Relaxed surfaces of CsTe2Hf4Si6 (Cmmm)

Miller indices refer to the conventional cell with roughly a = 3.7 Å, b = 39.7 Å, c = 3.7 Å. A slab's termination, or an adsorbate's site, needn't be the most stable one. Unless it was free, the lattice is the bulk crystal's, which may come from another functional.

A (010) slab (2 Cs, 8 Hf, 12 Si and 4 Te atoms), relaxed in r2SCAN+rVV10:
26
Lattice="5.1898 0 0 0.021 5.1898 0 0 0 36.203" pbc="T T F"
Cs 0 0 8.256
Te 2.595 0 11.001
Te 0.011 2.595 11.001
Hf 2.605 2.595 12.43
Hf 0 0 12.455
Si 1.305 1.299 14.473
Si 3.896 1.299 14.479
Si 1.315 3.89 14.48
Si 3.907 3.891 14.473
Hf 2.595 0 16.588
Hf 0.01 2.595 16.588
Si 0 0 17.323
Si 2.606 2.595 17.325
Si 3.898 1.297 18.88
Si 1.313 3.893 18.878
Hf 1.302 1.297 19.615
Hf 3.908 3.893 19.615
Si 0.012 2.597 21.73
Si 2.604 2.597 21.723
Si 0.023 5.188 21.724
Si 2.614 5.188 21.73
Hf 3.897 1.298 23.748
Hf 1.313 3.892 23.773
Te 1.303 1.298 25.202
Te 3.908 3.892 25.202
Cs 3.897 1.298 27.947

A (131) slab (5 Cs, 20 Hf, 30 Si and 10 Te atoms), relaxed in r2SCAN+rVV10 with the first 21 atoms held:
65
Lattice="5.1898 0 0 -1.3132 20.2015 0 0 0 28.4208" pbc="T T F"
Te 2.595 2.754 12.205
Si 1.292 10.736 12.45
Hf 0 4.186 12.486
Hf 3.887 11.459 12.592
Hf 2.595 8.242 13.283
Si 0 8.966 13.425
Hf 1.292 15.516 13.388
Te 3.887 16.948 13.67
Si 1.303 5.917 14.148
Si 3.898 5.921 14.149
Cs 1.292 19.702 14.21
Si 0 13.281 14.272
Si 2.595 13.285 14.273
Te 0.011 2.254 14.751
Hf 2.605 3.686 15.032
Si 3.898 10.236 14.996
Hf 1.303 10.959 15.138
Hf 0.011 7.742 15.829
Hf 3.898 15.016 15.935
Si 2.605 8.466 15.971
Te 1.303 16.448 16.216
Cs 2.596 0.657 7.943
Te 3.863 17.527 8.048
Si -0.026 10.06 8.257
Hf 2.559 9.232 8.413
Hf 1.265 16.317 8.612
Si 1.305 6.899 9.145
Si 3.856 6.924 9.144
Si -0.067 14.149 9.263
Si 2.602 14.134 9.263
Te 0.002 3.309 9.403
Si 3.825 11.371 9.661
Hf 2.596 4.703 10.011
Hf 1.238 11.885 10.074
Hf 0.004 8.788 10.757
Hf 3.869 15.979 10.848
Si 2.633 9.516 10.94
Te 1.282 17.542 11.111
Cs 0.002 0.065 11.248
Si 1.301 6.435 11.606
Si 3.891 6.434 11.603
Si 0.001 13.76 11.74
Si 2.563 13.757 11.745
Si 1.334 5.444 16.676
Si 3.896 5.442 16.681
Si 0.007 12.768 16.818
Si 2.596 12.767 16.814
Cs 3.895 19.137 17.173
Te 2.616 1.66 17.31
Si 1.264 9.685 17.481
Hf 0.029 3.223 17.573
Hf 3.894 10.414 17.664
Hf 2.66 7.316 18.347
Hf 1.301 14.498 18.41
Si 0.072 7.831 18.76
Te 3.896 15.893 19.018
Si 1.296 5.068 19.157
Si 3.965 5.052 19.158
Si 0.041 12.278 19.277
Si 2.592 12.302 19.276
Hf 2.633 2.885 19.809
Hf 1.339 9.969 20.008
Si 3.924 9.142 20.163
Te 0.034 1.674 20.372
Cs 1.302 18.545 20.478

A (261) slab (7 Cs, 28 Hf, 42 Si and 14 Te atoms), relaxed in r2SCAN+rVV10 with the first 33 atoms held:
91
Lattice="8.2158 0 0 2.4488 20.4238 0 0 0 27.9799" pbc="T T F"
Hf 4.911 12.469 12.035
Si 3.265 14.715 12.322
Te 9.835 18.292 12.279
Cs 1.633 0.789 12.399
Te 4.095 3.711 12.519
Si 2.449 7.287 12.476
Hf 9.019 9.534 12.763
Hf 6.557 5.324 12.963
Si 7.373 11.95 13.008
Si 5.727 14.916 13.117
Si 4.911 7.481 13.272
Si 3.265 10.447 13.381
Hf 4.081 17.073 13.426
Hf 1.619 12.863 13.626
Si 8.189 15.11 13.913
Te 6.543 18.687 13.87
Cs 6.557 1.184 13.99
Te 0.803 4.105 14.11
Si 7.373 7.682 14.067
Hf 5.727 9.929 14.354
Hf 3.265 5.719 14.554
Si 4.081 12.345 14.599
Si 2.436 15.311 14.708
Si 1.619 7.876 14.863
Si 8.189 10.842 14.972
Hf 9.005 17.467 15.017
Hf 6.543 13.258 15.217
Si 4.898 15.504 15.504
Te 3.252 19.081 15.461
Cs 3.265 1.579 15.581
Te 5.727 4.5 15.701
Si 4.081 8.077 15.658
Hf 2.436 10.323 15.945
Cs 3.066 20.075 8.047
Si 5.43 6.985 8.518
Si 4.767 9.395 8.471
Te 2.538 3.229 8.906
Te 8.474 17.389 8.876
Hf 3.275 11.585 9.063
Si 1.292 7.218 9.235
Si 1.745 13.861 9.287
Hf 7.505 5.754 9.411
Si 5.877 11.163 9.602
Hf 7.317 8.8 9.673
Hf 4.71 4.671 9.923
Si 1.61 9.737 10.033
Si 4.071 14.1 9.976
Cs 4.896 0.268 10.097
Si 3.379 6.884 10.168
Hf 2.404 16.272 10.303
Hf 8.254 12.03 10.513
Te 4.891 17.835 10.598
Te 7.289 3.231 10.691
Si 6.545 14.315 10.746
Si 5.736 7.021 11.018
Hf 4.131 9.252 11.216
Hf 1.692 4.985 11.295
Si 2.435 11.558 11.477
Si 9.002 14.49 11.506
Si 8.255 7.15 11.667
Hf 7.393 16.699 11.717
Si 6.547 10.138 11.793
Si 9.016 12.654 16.186
Hf 8.169 6.092 16.263
Si 7.308 15.641 16.312
Si 6.561 8.302 16.474
Si 4.912 11.234 16.503
Hf 5.654 17.807 16.685
Hf 3.215 13.54 16.764
Si 9.827 15.771 16.962
Si 9.017 8.477 17.234
Te 8.273 19.561 17.289
Te 2.455 4.957 17.382
Hf 7.308 10.761 17.467
Hf 4.942 6.52 17.676
Si 3.968 15.908 17.812
Cs 8.218 2.1 17.883
Si 5.737 13.055 17.947
Si 3.275 8.691 18.003
Hf 2.636 18.121 18.057
Hf 8.245 13.992 18.307
Si 1.469 11.629 18.378
Hf 8.057 17.038 18.568
Si 5.602 8.931 18.693
Si 6.054 15.574 18.745
Hf 4.071 11.207 18.916
Te 7.088 5.402 19.104
Te 4.808 19.563 19.074
Si 2.579 13.397 19.509
Si 1.917 15.807 19.462
Cs 4.28 2.717 19.932

A (150) slab (8 Cs, 32 Hf, 48 Si and 16 Te atoms), relaxed in r2SCAN+rVV10:
104
Lattice="7.3544 0 0 0 21.8353 0 0 0 29.6792" pbc="T T F"
Cs 0 15.498 6.049
Te 1.834 18.082 8.345
Te 5.52 18.082 8.345
Si 0 10.197 8.764
Si 3.677 10.195 8.764
Si 1.827 14.482 9.134
Si 5.527 14.482 9.134
Si 0 6.477 9.234
Si 3.677 6.477 9.234
Hf 3.677 16.43 9.824
Hf 1.837 11.919 9.881
Hf 5.517 11.919 9.881
Hf 0 16.442 9.871
Hf 1.838 8.538 10.043
Hf 5.516 8.538 10.043
Hf 0 4.025 10.127
Hf 3.677 4.025 10.127
Te 1.839 1.882 10.746
Te 5.516 1.882 10.746
Si 0 13.858 10.7
Si 3.677 13.858 10.685
Cs 0 20.388 10.7
Cs 3.677 20.384 10.684
Si 1.839 5.867 10.781
Si 5.516 5.867 10.781
Si 0 10.43 11.093
Si 3.677 10.429 11.091
Si 0 8.247 11.995
Si 3.677 8.247 11.995
Te 1.848 17.013 12.077
Te 5.506 17.013 12.077
Si 1.839 13.094 12.375
Si 5.516 13.094 12.375
Si 0 5.011 12.541
Si 3.677 5.011 12.541
Hf 1.839 10.391 13.049
Hf 5.515 10.391 13.049
Hf 0 2.358 13.14
Hf 3.677 2.358 13.139
Hf 0 14.926 13.273
Hf 3.677 14.925 13.268
Hf 1.838 6.898 13.416
Hf 5.516 6.898 13.416
Si 0 12.321 13.976
Si 3.677 12.32 13.974
Te 1.839 0.222 14.112
Te 5.516 0.222 14.112
Si 1.838 4.171 14.08
Si 5.516 4.171 14.08
Si 0 8.919 14.316
Si 3.677 8.918 14.316
Cs 0 18.764 14.833
Cs 3.677 18.764 14.846
Si 0 6.775 15.363
Si 3.677 6.774 15.363
Si 1.839 11.521 15.599
Si 5.516 11.521 15.599
Te 1.838 15.471 15.567
Te 5.516 15.471 15.567
Si 0 3.372 15.705
Si 3.677 3.372 15.704
Hf 1.839 8.794 16.263
Hf 5.516 8.794 16.263
Hf 0 0.768 16.412
Hf 3.677 0.767 16.407
Hf 0 13.335 16.541
Hf 3.677 13.335 16.54
Hf 1.838 5.302 16.631
Hf 5.516 5.302 16.631
Si 0 10.682 17.139
Si 3.677 10.682 17.139
Si 1.839 2.599 17.304
Si 5.516 2.599 17.304
Te 1.829 20.515 17.602
Te 5.525 20.515 17.602
Si 0 7.446 17.684
Si 3.677 7.446 17.684
Si 0 5.264 18.588
Si 3.677 5.263 18.586
Si 1.838 9.826 18.898
Si 5.516 9.826 18.898
Te 1.839 13.811 18.934
Te 5.516 13.811 18.934
Si 0 1.834 18.994
Si 3.677 1.835 18.979
Cs 0 17.144 18.996
Cs 3.677 17.14 18.979
Hf 1.839 7.154 19.636
Hf 5.516 7.154 19.636
Hf 0 11.668 19.552
Hf 3.677 11.668 19.552
Hf 1.84 3.774 19.798
Hf 5.514 3.774 19.798
Hf 3.677 21.086 19.808
Hf 0 21.098 19.855
Si 0 9.216 20.445
Si 3.677 9.216 20.445
Si 1.85 1.21 20.546
Si 5.504 1.21 20.546
Si 0 5.498 20.916
Si 3.677 5.496 20.915
Te 1.843 19.446 21.334
Te 5.511 19.446 21.334
Cs 3.677 0.195 23.63

A (151) slab (5 Cs, 20 Hf, 30 Si and 10 Te atoms), relaxed in r2SCAN+rVV10 with the first 23 atoms held:
65
Lattice="5.1898 0 0 1.2712 20.8575 0 0 0 28.8984" pbc="T T F"
Si 5.19 8.684 12.359
Si 1.303 5.569 12.705
Si 3.898 5.573 12.706
Te 5.2 1.86 12.856
Hf 1.292 15.189 13.122
Hf 2.605 3.247 13.31
Te 3.887 16.576 13.576
Si 2.595 12.867 13.728
Si 5.19 12.863 13.726
Si 3.898 9.752 14.074
Hf 1.303 10.453 14.303
Cs 1.292 19.243 14.449
Hf 5.2 7.176 14.596
Si 2.605 7.877 14.825
Si 1.313 4.766 15.172
Si 3.908 4.762 15.171
Te 2.616 1.053 15.322
Hf 3.898 14.382 15.589
Hf 5.211 2.44 15.776
Te 1.303 15.769 16.042
Si 2.605 12.056 16.193
Si 5.2 12.06 16.194
Si 1.313 8.945 16.54
Te 3.876 17.836 8.058
Cs 5.207 0.319 8.322
Hf 1.279 16.573 8.497
Si 2.572 14.303 8.869
Si 5.174 14.3 8.867
Si 3.901 11.249 8.96
Hf 1.281 11.962 9.476
Si 2.533 9.463 9.623
Hf 5.144 8.827 9.814
Te 2.608 2.752 10.137
Si 1.27 6.383 10.28
Si 3.901 6.363 10.3
Hf 3.878 15.941 10.637
Hf 5.2 4.07 10.904
Te 1.288 17.469 11.121
Si 2.58 13.619 11.276
Si 5.187 13.625 11.27
Si 1.324 10.465 11.606
Cs 3.882 20.164 11.566
Hf 3.88 11.22 11.81
Hf 2.595 8.018 12.133
Hf 3.908 9.611 16.765
Hf 2.624 6.409 17.088
Si 5.179 7.164 17.292
Cs 3.892 18.322 17.332
Si 1.316 4.004 17.629
Si 3.924 4.011 17.622
Te 0.025 0.16 17.777
Hf 1.303 13.559 17.994
Hf 2.625 1.688 18.261
Si 5.233 11.246 18.618
Si 2.602 11.267 18.599
Te 3.895 14.877 18.761
Hf 1.359 8.802 19.085
Si 3.97 8.166 19.275
Hf 5.222 5.667 19.422
Si 2.602 6.38 19.938
Si 1.329 3.329 20.032
Si 3.931 3.326 20.03
Hf 5.224 1.056 20.401
Cs 1.297 17.31 20.576
Te 3.898 20.651 20.84

A (171) slab (5 Cs, 20 Hf, 30 Si and 10 Te atoms), relaxed in r2SCAN+rVV10 with the first 25 atoms held:
65
Lattice="5.1898 0 0 -1.3343 21.8045 0 0 0 28.2553" pbc="T T F"
Hf 3.856 17.926 12.351
Si 1.271 12.417 12.681
Si 2.563 15.547 12.688
Si -0.032 15.551 12.69
Te -0.011 3.632 12.938
Hf 2.574 9.798 12.908
Hf 3.866 13.087 12.988
Te 1.261 19.253 12.959
Si 1.282 7.335 13.207
Si 3.877 7.338 13.208
Si -0.021 10.468 13.215
Hf 2.584 4.959 13.545
Cs 0 0 14.128
Hf 1.271 16.845 14.71
Si 3.877 11.336 15.04
Si -0.021 14.466 15.047
Si 2.574 14.47 15.049
Te 2.595 2.551 15.297
Hf -0.011 8.717 15.267
Hf 1.282 12.006 15.347
Te 3.866 18.172 15.318
Si 1.292 6.257 15.567
Si 3.887 6.254 15.566
Si 2.584 9.388 15.574
Hf 0 3.878 15.904
Te -0.018 6.085 8.04
Hf 2.539 11.94 8.406
Cs -0.006 2.566 8.465
Si -0.046 12.773 8.455
Si 1.292 9.511 8.585
Si 3.831 9.533 8.584
Hf 2.576 7.156 8.881
Te 3.843 20.135 10.003
Si 3.807 13.708 10.129
Hf 1.245 18.74 10.209
Si -0.091 16.506 10.363
Si 2.591 16.493 10.361
Te 2.584 4.699 10.516
Hf -0.018 10.942 10.585
Hf 1.22 14.111 10.648
Si 1.286 8.45 10.858
Si 3.868 8.45 10.853
Si 2.612 11.594 10.927
Hf -0.014 6.055 11.109
Cs 2.59 1.068 11.452
Cs 1.266 20.737 16.804
Hf 3.87 15.749 17.146
Si 1.243 10.21 17.328
Si -0.012 13.355 17.402
Si 2.569 13.355 17.398
Hf 2.635 7.694 17.607
Hf 3.873 10.862 17.671
Te 1.272 17.106 17.739
Si 1.265 5.312 17.894
Si 3.947 5.298 17.892
Hf 2.611 3.064 18.046
Si 0.049 8.096 18.126
Te 0.013 1.669 18.252
Hf 1.279 14.648 19.374
Si 0.024 12.272 19.671
Si 2.564 12.294 19.67
Si 3.902 9.032 19.8
Hf 1.317 9.865 19.849
Cs 3.861 19.238 19.791
Te 3.873 15.72 20.215

A (111) slab (4 Cs, 16 Hf, 24 Si and 8 Te atoms), relaxed in r2SCAN+rVV10 with the first 19 atoms held:
52
Lattice="5.1898 0 0 1.2922 19.8654 0 0 0 26.4674" pbc="T T F"
Te 5.2 2.631 11.241
Hf 2.605 4.087 11.337
Hf 5.2 8.212 11.607
Si 2.605 8.948 11.655
Si 2.605 13.336 11.942
Si 5.2 13.34 11.942
Si 1.313 6.021 12.763
Si 3.908 6.017 12.763
Si 1.313 10.409 13.051
Hf 3.908 11.145 13.099
Hf 1.313 15.27 13.369
Te 3.908 16.726 13.464
Cs 1.313 19.526 13.647
Te 2.616 2.462 13.831
Hf 5.211 3.918 13.926
Hf 2.616 8.043 14.196
Si 5.211 8.779 14.244
Si 2.616 13.171 14.532
Si 5.211 13.167 14.531
Cs 1.306 19.794 7.276
Te 3.903 16.6 7.789
Te 2.598 3.168 8.205
Hf 1.311 15.485 8.537
Si 5.179 9.174 8.932
Hf 5.191 4.269 9.001
Hf 2.577 8.391 9.169
Si 2.605 13.382 9.446
Si 5.18 13.396 9.446
Si 1.288 6.215 10.162
Si 3.907 6.225 10.169
Si 3.841 10.628 10.214
Hf 1.252 11.229 10.531
Cs 3.899 19.765 10.559
Hf 3.894 15.43 10.766
Te 1.303 17.024 10.848
Si 1.325 5.89 15.283
Si 3.924 5.893 15.289
Si 3.855 10.149 15.592
Hf 1.306 10.927 15.663
Hf 3.909 15.076 15.902
Te 1.312 16.532 16.233
Hf 2.633 3.873 16.471
Te 5.223 2.37 16.617
Hf 5.275 7.968 16.743
Si 5.21 12.979 17.023
Si 2.656 12.969 17.052
Si 2.678 8.299 17.191
Cs 3.911 19.339 17.25
Si 1.355 5.823 17.73
Si 3.892 5.882 17.749
Hf 3.933 10.728 18.053
Si 1.364 9.958 18.309

A (152) slab (7 Cs, 28 Hf, 42 Si and 14 Te atoms), relaxed in r2SCAN+rVV10 with the first 37 atoms held:
91
Lattice="8.1959 0 0 -0.0133 20.2441 0 0 0 28.98" pbc="T T F"
Cs 1.637 19.577 12.274
Si 4.923 8.613 12.519
Te 4.098 16.662 12.509
Si 2.461 13.09 12.607
Si 3.286 5.658 12.745
Hf 0.825 10.852 12.983
Hf 6.559 15.067 13.017
Hf 1.65 3.51 13.139
Hf 7.384 7.725 13.174
Si 4.923 12.919 13.411
Si 5.748 5.487 13.549
Te 4.111 1.915 13.648
Si 3.286 9.964 13.637
Cs 6.559 19.244 13.883
Si 1.65 8.28 14.128
Te 0.825 16.329 14.118
Si 7.384 12.757 14.216
Si 0.013 5.324 14.354
Hf 5.748 10.519 14.592
Hf 3.286 14.733 14.626
Hf 6.573 3.177 14.748
Hf 4.111 7.391 14.782
Si 1.65 12.586 15.02
Si 2.475 5.153 15.158
Si 0.013 9.63 15.246
Te 0.838 1.581 15.257
Cs 3.286 18.91 15.492
Si 6.573 7.947 15.737
Te 5.748 15.996 15.727
Si 4.111 12.423 15.825
Si 4.936 4.991 15.963
Hf 2.475 10.185 16.201
Hf 0.013 14.4 16.235
Hf 3.3 2.843 16.357
Hf 0.838 7.058 16.391
Si 6.573 12.253 16.629
Si 7.398 4.82 16.767
Cs 0.583 20.005 8.213
Si 5.383 13.286 8.579
Si 4.98 10.881 8.694
Te 2.58 17.013 8.83
Si 3.221 9.515 9.178
Si 1.269 13.092 9.328
Hf 7.451 14.51 9.465
Hf 7.283 11.477 9.861
Hf 4.701 15.598 9.963
Cs 4.851 19.908 10.05
Te 2.601 2.625 10.15
Hf 5.634 8.49 10.053
Hf 0.241 4.264 10.311
Si 1.635 10.759 10.281
Si 3.36 13.398 10.29
Si 4.165 6.145 10.452
Te 7.279 17.102 10.628
Si 0.043 8.914 10.67
Si 6.54 6.017 10.873
Si 5.735 13.307 11.134
Hf 1.704 15.341 11.335
Hf 4.149 11.11 11.444
Hf 4.915 3.889 11.586
Hf 2.518 8.083 11.556
Te 7.304 2.166 11.765
Si 0.047 13.208 11.801
Si 6.614 10.182 12.049
Si 0.902 5.923 12.054
Si 4.956 9.335 16.805
Te 5.779 1.273 16.868
Si 3.263 7.734 17.326
Si 0.818 12.078 17.395
Te 2.47 15.622 17.399
Si 1.644 4.694 17.583
Hf 7.385 9.797 17.751
Hf 4.943 14.07 17.764
Hf 5.717 6.808 17.965
Cs 8.138 18.499 17.988
Hf 8.186 2.576 18.125
Si 4.027 4.609 18.15
Si 3.285 11.88 18.255
Si 1.597 8.972 18.746
Te 2.512 1.111 18.779
Si 5.673 11.677 18.82
Si 6.703 4.549 19.122
Si 8.157 7.232 19.089
Te 7.138 15.091 19.14
Hf 4.159 9.529 19.212
Hf 5.016 2.411 19.399
Hf 2.54 6.435 19.465
Si 0.8 4.512 19.885
Cs 4.481 17.984 20.157
Si 4.73 4.999 20.359
Te 7.06 0.963 20.521

A (061) slab (8 Cs, 32 Hf, 48 Si and 16 Te atoms), relaxed in r2SCAN+rVV10:
104
Lattice="7.3246 0 0 -1.8312 22.6858 0 0 0 29.2326" pbc="T T F"
Cs 0.001 5.984 5.598
Te 1.83 3.757 8.095
Te 5.495 3.757 8.094
Si 1.814 7.454 8.589
Si 5.511 7.454 8.589
Si 1.831 12.812 9.248
Si 5.493 12.812 9.248
Hf 1.829 9.996 9.286
Hf 5.495 9.996 9.286
Hf 3.662 5.536 9.415
Hf 0 5.524 9.469
Si 1.831 16.393 9.733
Si 5.494 16.392 9.733
Si 3.662 8.155 10.14
Si 0 8.157 10.157
Si 0 11.664 10.177
Si 3.662 11.663 10.176
Hf 1.831 18.895 10.443
Hf 5.493 18.895 10.443
Cs 0 1.667 10.641
Cs 3.662 1.672 10.63
Hf 0 14.43 10.659
Hf 3.662 14.43 10.66
Te 0 21.067 10.889
Te 3.662 21.067 10.889
Si 0 17.104 11.257
Si 3.662 17.104 11.257
Te 1.842 5.127 11.711
Te 5.483 5.127 11.711
Si 1.831 9.043 11.771
Si 5.494 9.044 11.771
Hf 1.832 11.8 12.195
Hf 5.493 11.8 12.195
Si 1.831 14.745 12.581
Si 5.494 14.745 12.581
Hf 0 7.285 12.783
Hf 3.662 7.287 12.778
Si 1.831 18.041 12.917
Si 5.493 18.041 12.917
Si 0 9.951 13.295
Si 3.662 9.951 13.294
Si 0 13.392 13.338
Si 3.662 13.393 13.338
Hf 1.831 20.728 13.327
Hf 5.493 20.728 13.327
Hf 0 16.221 13.937
Hf 3.662 16.221 13.937
Te 1.831 0.256 14.122
Te 5.493 0.256 14.122
Si 0 18.981 14.403
Si 3.662 18.981 14.403
Cs 0 3.576 14.608
Cs 3.662 3.577 14.624
Si 1.831 10.858 14.829
Si 5.493 10.858 14.829
Te 1.831 6.897 15.111
Te 5.494 6.897 15.111
Hf 1.831 13.618 15.295
Hf 5.494 13.618 15.295
Hf 0 9.11 15.906
Hf 3.662 9.11 15.905
Si 1.831 16.446 15.895
Si 5.493 16.445 15.894
Si 1.831 19.888 15.938
Si 5.493 19.887 15.938
Si 0 11.797 16.315
Si 3.662 11.798 16.315
Hf 1.831 22.553 16.45
Hf 5.493 22.552 16.454
Si 0 15.093 16.652
Si 3.662 15.093 16.652
Hf -0.001 18.039 17.038
Hf 3.663 18.039 17.037
Te 1.821 2.025 17.522
Te 5.504 2.026 17.522
Si 0 20.795 17.462
Si 3.662 20.795 17.462
Si 1.831 12.734 17.976
Si 5.494 12.734 17.976
Te 1.831 8.771 18.344
Te 5.494 8.771 18.344
Cs 0 5.481 18.603
Cs 3.662 5.485 18.591
Hf 1.831 15.408 18.573
Hf 5.493 15.408 18.573
Hf 0 10.944 18.79
Hf 3.662 10.944 18.789
Si 1.831 18.174 19.055
Si 5.494 18.176 19.057
Si 1.831 21.681 19.075
Si 5.494 21.684 19.092
Si 0 13.446 19.5
Si 3.662 13.446 19.499
Hf 0 1.616 19.818
Hf 3.662 1.629 19.764
Hf 0.002 19.842 19.946
Hf 3.661 19.842 19.946
Si 0 17.027 19.985
Si 3.663 17.027 19.985
Si 0.017 22.384 20.644
Si 3.645 22.384 20.644
Te 1.833 3.396 21.138
Te 5.492 3.396 21.138
Cs 3.661 1.168 23.634

A (121) slab (8 Cs, 32 Hf, 48 Si and 16 Te atoms), relaxed in r2SCAN+rVV10 with the first 40 atoms held:
104
Lattice="5.1898 0 0 -0.021 39.9842 0 0 0 26.4927" pbc="T T F"
Cs 2.584 39.647 11.317
Si 3.898 10.427 11.417
Hf 1.303 11.158 11.513
Te 0.011 2.446 11.681
Si 1.292 33.244 11.787
Si 3.887 33.248 11.787
Hf 2.605 3.893 11.87
Hf 3.898 15.257 12.049
Si 0 25.891 12.133
Si 2.595 25.887 12.132
Te 1.303 16.704 12.239
Hf 0.011 7.992 12.407
Si 2.605 8.723 12.503
Cs 3.898 19.487 12.603
Si 0 30.251 12.704
Hf 2.595 30.982 12.799
Te 1.303 22.27 12.967
Si 0.011 13.087 13.074
Si 2.605 13.083 13.073
Hf 3.898 23.717 13.157
Hf 0 35.081 13.336
Si 1.313 5.73 13.419
Si 3.908 5.726 13.419
Te 2.595 36.528 13.525
Hf 1.303 27.816 13.693
Si 3.898 28.547 13.789
Cs 0 39.311 13.89
Si 1.313 10.09 13.99
Hf 3.908 10.821 14.086
Te 2.616 2.109 14.254
Hf 0.021 3.556 14.443
Si 1.303 32.911 14.36
Si 3.898 32.907 14.36
Hf 1.313 14.92 14.622
Si 0.011 25.55 14.705
Si 2.605 25.554 14.706
Te 3.908 16.367 14.812
Hf 2.616 7.655 14.98
Si 0.021 8.386 15.076
Cs 1.313 19.15 15.176
Cs 0.003 0.064 7.817
Te 2.576 36.715 7.859
Si 1.268 6.495 8.502
Si 3.908 6.55 8.506
Si 3.866 29.287 8.544
Hf 5.169 35.591 8.513
Si 1.261 10.694 8.717
Hf 1.261 28.481 8.769
Te 2.59 2.838 8.923
Cs 1.304 19.92 9.016
Hf 3.875 11.413 9.079
Te 3.897 16.706 9.164
Si 1.292 33.437 9.305
Si 3.851 33.454 9.308
Hf 5.18 4.336 9.363
Si 5.12 8.9 9.575
Si 0.006 26.194 9.641
Si 2.558 26.226 9.643
Hf 1.302 15.515 9.724
Hf 2.53 8.427 9.891
Si 2.537 30.673 9.887
Te 3.896 22.596 10.21
Hf 5.134 31.236 10.243
Si 0.009 13.37 10.485
Si 2.585 13.378 10.484
Hf 1.299 24.061 10.655
Hf 2.578 35.402 10.744
Si 1.297 6.092 10.915
Si 3.89 6.096 10.915
Te -0.014 36.97 10.927
Hf 3.895 28.187 11.14
Si 1.333 28.931 11.273
Si 2.565 29.867 15.219
Hf 0.002 30.61 15.353
Si 0.029 12.718 15.577
Si 2.621 12.721 15.578
Te 3.911 21.827 15.565
Hf 1.32 23.396 15.748
Hf 2.598 34.737 15.837
Si 1.334 5.436 16.009
Si 3.909 5.443 16.007
Hf 3.954 27.562 16.25
Te 0.002 36.201 16.283
Hf 1.388 10.386 16.602
Si 1.361 28.124 16.605
Hf 2.617 3.298 16.769
Si 1.339 32.571 16.85
Si 3.988 9.913 16.918
Si 3.892 32.604 16.851
Hf 3.929 14.478 17.129
Si 0.046 25.344 17.185
Si 2.606 25.36 17.187
Te 0.022 2.108 17.328
Hf 0.044 7.4 17.414
Cs 2.594 38.878 17.476
Te 1.329 15.976 17.57
Hf 2.636 30.317 17.724
Si 2.657 8.119 17.776
Si 0.032 29.51 17.949
Si 0.01 12.263 17.987
Si 2.651 12.318 17.99
Hf 3.918 23.207 17.979
Te 1.322 22.083 18.634
Cs 3.915 18.749 18.676
